Relaxed surfaces of LaCo2As2 (I4/mmm)

Miller indices refer to the conventional cell with roughly a = 4.0 Å, c = 10.4 Å. A slab's termination, or an adsorbate's site, needn't be the most stable one. Unless it was free, the lattice is the bulk crystal's, which may come from another functional.

A (103) slab with C added as an adsorbate (12 As, 1 C, 12 Co and 6 La atoms, net moment 5 μB), relaxed in RPBE with the first 16 atoms held:
31
Lattice="8.1779 0 0 -2.0445 8.1421 0 0 0 22.363" pbc="T T F"
As 0 7.415 6.93
As 4.089 7.415 6.93
Co 2.044 1.605 7.194
Co 6.133 1.605 7.194
As 0 2.602 7.168
As 4.089 2.602 7.168
La 2.044 5.105 7.39
La 6.133 5.105 7.39
Co 0 0.155 7.844
Co 4.089 0.155 7.844
Co 0 6.823 9.229
Co 4.089 6.823 9.229
As 0 4.511 9.753
As 4.089 4.511 9.753
La 2.044 1.982 9.932
La 6.133 1.982 9.932
As 2.045 7.599 10.115
As 6.132 7.618 10.127
Co 2.027 5.289 10.628
Co 6.15 5.293 10.631
Co 4.08 3.632 12.039
Co -0.001 3.902 11.996
C 0.002 2.109 12.273
La -0.01 7.008 12.529
La 4.101 6.969 12.514
As 4.088 1.36 12.655
Co 1.779 2.223 12.777
Co 6.396 2.214 12.764
As 2.087 4.635 12.924
As 6.083 4.613 12.914
As -0.012 0.874 13.864

A (103) slab with C added as an adsorbate (12 As, 1 C, 12 Co and 6 La atoms, net moment 4.7 μB), relaxed in RPBE with the first 16 atoms held:
31
Lattice="8.1779 0 0 -2.0445 8.1421 0 0 0 22.363" pbc="T T F"
As 0 7.415 6.93
As 4.089 7.415 6.93
Co 2.044 1.605 7.194
Co 6.133 1.605 7.194
As 0 2.602 7.168
As 4.089 2.602 7.168
La 2.044 5.105 7.39
La 6.133 5.105 7.39
Co 0 0.155 7.844
Co 4.089 0.155 7.844
Co 0 6.823 9.229
Co 4.089 6.823 9.229
As 0 4.511 9.753
As 4.089 4.511 9.753
La 2.044 1.982 9.932
La 6.133 1.982 9.932
As 2.046 7.598 10.14
As 6.141 7.597 10.128
Co 6.14 5.283 10.643
Co 2.026 5.23 10.687
Co 0.099 3.804 11.959
Co 4.01 3.911 12.059
C 1.94 4.314 12.345
La 0.095 6.877 12.507
La 4.081 6.982 12.522
Co 6.179 2.33 12.633
As 0.06 1.338 12.739
As 4.08 1.415 12.746
Co 2.035 2.49 12.915
As 6.16 4.633 12.925
As 2.77 4.549 14.113

A (103) slab with C added as an adsorbate (12 As, 1 C, 12 Co and 6 La atoms, net moment 4.5 μB), relaxed in RPBE with the first 16 atoms held:
31
Lattice="8.1779 0 0 -2.0445 8.1421 0 0 0 22.363" pbc="T T F"
As 0 7.415 6.93
As 4.089 7.415 6.93
Co 2.044 1.605 7.194
Co 6.133 1.605 7.194
As 0 2.602 7.168
As 4.089 2.602 7.168
La 2.044 5.105 7.39
La 6.133 5.105 7.39
Co 0 0.155 7.844
Co 4.089 0.155 7.844
Co 0 6.823 9.229
Co 4.089 6.823 9.229
As 0 4.511 9.753
As 4.089 4.511 9.753
La 2.044 1.982 9.932
La 6.133 1.982 9.932
As 2.046 7.618 10.118
As 6.131 7.606 10.101
Co 6.131 5.286 10.64
Co 2.047 5.219 10.769
C 2.05 3.775 11.982
Co 3.963 3.842 12.087
Co 0.137 3.852 12.109
La -0.068 7.119 12.473
La 4.151 7.115 12.482
Co 6.137 2.453 12.723
As 4.166 1.363 12.836
Co 2.055 2.17 12.773
As -0.064 1.385 12.894
As 6.133 4.742 12.969
As 2.038 5.174 13.439

A (103) slab with CH3 added as an adsorbate (12 As, 1 C, 12 Co, 3 H and 6 La atoms, net moment 4.3 μB), relaxed in RPBE with the first 16 atoms held:
34
Lattice="8.1779 0 0 -2.0445 8.1421 0 0 0 22.363" pbc="T T F"
As 0 7.415 6.93
As 4.089 7.415 6.93
Co 2.044 1.605 7.194
Co 6.133 1.605 7.194
As 0 2.602 7.168
As 4.089 2.602 7.168
La 2.044 5.105 7.39
La 6.133 5.105 7.39
Co 0 0.155 7.844
Co 4.089 0.155 7.844
Co 0 6.823 9.229
Co 4.089 6.823 9.229
As 0 4.511 9.753
As 4.089 4.511 9.753
La 2.044 1.982 9.932
La 6.133 1.982 9.932
As 2.041 7.587 10.103
As 6.137 7.607 10.097
Co 2.045 5.268 10.636
Co 6.132 5.302 10.614
Co 0.031 3.756 12.013
Co 4.062 3.753 12.012
La 0.001 6.985 12.483
La 4.088 6.983 12.457
As 0.026 1.404 12.608
As 4.068 1.409 12.616
Co 6.136 2.322 12.713
As 2.046 4.673 12.943
As 6.136 4.652 12.892
Co 2.047 2.328 13.19
C 2.036 1.649 15.076
H 2.037 0.558 15.251
H 1.134 2.063 15.55
H 2.937 2.064 15.552

A (103) slab with CH3 added as an adsorbate (12 As, 1 C, 12 Co, 3 H and 6 La atoms, net moment 4.9 μB), relaxed in RPBE with the first 16 atoms held:
34
Lattice="8.1779 0 0 -2.0445 8.1421 0 0 0 22.363" pbc="T T F"
As 0 7.415 6.93
As 4.089 7.415 6.93
Co 2.044 1.605 7.194
Co 6.133 1.605 7.194
As 0 2.602 7.168
As 4.089 2.602 7.168
La 2.044 5.105 7.39
La 6.133 5.105 7.39
Co 0 0.155 7.844
Co 4.089 0.155 7.844
Co 0 6.823 9.229
Co 4.089 6.823 9.229
As 0 4.511 9.753
As 4.089 4.511 9.753
La 2.044 1.982 9.932
La 6.133 1.982 9.932
As 2.045 7.587 10.111
As 6.133 7.625 10.126
Co 2.05 5.275 10.632
Co 6.126 5.301 10.636
Co 0.001 3.808 12.005
Co 4.092 3.835 11.999
As 4.089 1.425 12.543
La -0.023 7.013 12.469
La 4.116 7.04 12.476
Co 2.002 2.387 12.599
Co 6.184 2.371 12.597
As 2.058 4.708 12.934
As 6.123 4.688 12.93
As 0.008 1.362 13.294
C 0.008 1.684 15.312
H 0.015 2.763 15.504
H 0.903 1.227 15.753
H 7.285 1.238 15.752

A (103) slab (12 As, 12 Co and 6 La atoms, net moment 5.9 μB), relaxed in RPBE with the first 16 atoms held:
30
Lattice="8.1779 0 0 -2.0445 8.1421 0 0 0 22.363" pbc="T T F"
As 0 7.415 6.93
As 4.089 7.415 6.93
Co 2.044 1.605 7.194
Co 6.133 1.605 7.194
As 0 2.602 7.168
As 4.089 2.602 7.168
La 2.044 5.105 7.39
La 6.133 5.105 7.39
Co 0 0.155 7.844
Co 4.089 0.155 7.844
Co 0 6.823 9.229
Co 4.089 6.823 9.229
As 0 4.511 9.753
As 4.089 4.511 9.753
La 2.044 1.982 9.932
La 6.133 1.982 9.932
As 2.044 7.596 10.111
As 6.133 7.596 10.111
Co 2.044 5.283 10.631
Co 6.133 5.283 10.631
Co 0.002 3.807 12.02
Co 4.091 3.807 12.02
La 0.001 7.003 12.478
La 4.09 7.003 12.478
As 0.003 1.363 12.701
As 4.092 1.364 12.701
Co 2.047 2.361 12.673
Co 6.136 2.361 12.672
As 2.047 4.692 12.931
As 6.135 4.692 12.931
